Relaxed crystal structures

Tl2SeO3 (Cm), relaxed in r2SCAN+rVV10:
{"group": "Cm", "cell": {"a": 10.566, "b": 6.069, "c": 7.325, "beta": 91.18}, "sites": [["Tl", "2a", 0, 0, 0], ["Tl", "2a", 0.0444, 0, 0.5151], ["Tl", "2a", 0.3477, 0, 0.2882], ["Tl", "2a", 0.6938, 0, 0.613], ["Se", "2a", 0.368, 0, 0.7735], ["Se", "2a", 0.6738, 0, 0.1433], ["O", "2a", 0.2202, 0, 0.8537], ["O", "2a", 0.8004, 0, 0.2906], ["O", "4b", 0.0868, 0.2833, 0.221], ["O", "4b", 0.3674, 0.2154, 0.6218]]}

TlF (Pmmn), relaxed in r2SCAN+rVV10:
{"group": "Pmmn", "origin": 2, "cell": {"a": 4.1, "b": 4.384, "c": 4.756}, "sites": [["Tl", "2a", 0.25, 0.25, 0.2866], ["F", "2b", 0.25, 0.75, 0.0167]]}

Tl2TeO3 (Cm), relaxed in r2SCAN+rVV10:
{"group": "Cm", "cell": {"a": 11.305, "b": 5.925, "c": 7.509, "beta": 82.13}, "sites": [["Tl", "2a", 0, 0, 0], ["Tl", "2a", 0.05, 0, 0.5051], ["Tl", "2a", 0.3469, 0, 0.2955], ["Tl", "2a", 0.6978, 0, 0.6072], ["Te", "2a", 0.3718, 0, 0.7701], ["Te", "2a", 0.6634, 0, 0.1235], ["O", "2a", 0.2175, 0, 0.8884], ["O", "2a", 0.775, 0, 0.2844], ["O", "4b", 0.0607, 0.2672, 0.2178], ["O", "4b", 0.3659, 0.2347, 0.603]]}
